Relaxed surfaces of CeMg2Rh3 (P-3m1)

Miller indices refer to the conventional cell with roughly a = 4.6 Å, c = 5.6 Å. A slab's termination, or an adsorbate's site, needn't be the most stable one. Unless it was free, the lattice is the bulk crystal's, which may come from another functional.

A (11-20) slab (4 Ce, 8 Mg and 12 Rh atoms), relaxed in r2SCAN:
24
Lattice="5.5178 0 0 0 7.9546 0 0 0 22.4689" pbc="T T F"
Ce 0 0 7.581
Mg 3.581 2.68 7.718
Mg 1.936 5.275 7.718
Rh 0.846 2.324 7.922
Rh 4.672 5.631 7.922
Rh 2.759 0 8.019
Ce 0 3.977 10.048
Rh 2.759 3.977 10.039
Rh 4.601 1.362 10.079
Rh 0.917 6.592 10.079
Mg 1.929 1.298 10.154
Mg 3.588 6.656 10.154
Mg 3.588 2.679 12.315
Mg 1.929 5.276 12.315
Ce 0 0 12.421
Rh 2.759 0 12.43
Rh 0.917 2.615 12.39
Rh 4.601 5.339 12.39
Rh 2.759 3.977 14.449
Rh 4.672 1.654 14.547
Rh 0.846 6.301 14.547
Mg 1.936 1.298 14.751
Mg 3.581 6.657 14.751
Ce 0 3.977 14.888

A (11-20) slab with CO added as an adsorbate (1 C, 4 Ce, 8 Mg, 1 O and 12 Rh atoms), relaxed in r2SCAN with the first 12 atoms held:
26
Lattice="5.5178 0 0 0 7.9546 0 0 0 22.4689" pbc="T T F"
Ce 0 0 6.331
Mg 3.581 2.68 6.468
Mg 1.936 5.275 6.468
Rh 0.846 2.324 6.672
Rh 4.672 5.631 6.672
Rh 2.759 0 6.769
Rh 4.601 1.362 8.829
Ce 0 3.977 8.798
Rh 2.759 3.977 8.789
Rh 0.917 6.592 8.829
Mg 1.929 1.298 8.904
Mg 3.588 6.656 8.904
Mg 1.95 5.312 11.037
Ce 0.014 0.009 11.09
Mg 3.595 2.709 11.131
Rh 2.803 0.031 11.167
Rh 0.881 2.661 11.2
Rh 4.62 5.325 11.204
Rh 0.925 6.597 13.197
Rh 2.653 4.08 13.27
Mg 1.949 1.341 13.463
Rh 4.658 1.577 13.501
Mg 3.647 6.74 13.482
Ce 0.288 4.162 13.711
C 4.553 1.267 15.316
O 4.525 1.118 16.464

A (11-20) slab with CO added as an adsorbate (1 C, 4 Ce, 8 Mg, 1 O and 12 Rh atoms), relaxed in r2SCAN with the first 12 atoms held:
26
Lattice="5.5178 0 0 0 7.9546 0 0 0 22.4689" pbc="T T F"
Ce 0 0 6.331
Mg 3.581 2.68 6.468
Mg 1.936 5.275 6.468
Rh 0.846 2.324 6.672
Rh 4.672 5.631 6.672
Rh 2.759 0 6.769
Rh 4.601 1.362 8.829
Ce 0 3.977 8.798
Rh 2.759 3.977 8.789
Rh 0.917 6.592 8.829
Mg 1.929 1.298 8.904
Mg 3.588 6.656 8.904
Mg 3.552 2.681 11.005
Mg 1.955 5.257 11.085
Ce 0.018 7.953 11.134
Rh 0.852 2.548 11.162
Rh 4.651 5.428 11.254
Rh 2.775 7.953 11.265
Rh 2.433 3.748 13.245
Rh 4.45 1.733 13.29
Rh 1.16 6.179 13.404
Mg 1.687 1.131 13.638
Ce 5.129 3.946 13.808
Mg 4.017 7.084 13.861
C 2.511 5.263 14.489
O 3.487 5.582 15.217

A (11-20) slab (4 Ce, 8 Mg and 12 Rh atoms), relaxed in r2SCAN with the first 12 atoms held:
24
Lattice="5.5178 0 0 0 7.9546 0 0 0 22.4689" pbc="T T F"
Ce 0 0 6.331
Mg 3.581 2.68 6.468
Mg 1.936 5.275 6.468
Rh 0.846 2.324 6.672
Rh 4.672 5.631 6.672
Rh 2.759 0 6.769
Rh 4.601 1.362 8.829
Ce 0 3.977 8.798
Rh 2.759 3.977 8.789
Rh 0.917 6.592 8.829
Mg 1.929 1.298 8.904
Mg 3.588 6.656 8.904
Mg 3.592 2.641 11.041
Mg 1.931 5.249 11.093
Rh 4.607 5.304 11.11
Ce 0.011 0.001 11.173
Rh 0.92 2.623 11.175
Rh 2.733 7.936 11.16
Rh 4.632 1.373 13.175
Rh 2.927 3.948 13.222
Rh 0.817 6.136 13.386
Mg 1.901 1.303 13.515
Mg 3.547 6.692 13.489
Ce 5.35 3.992 13.673
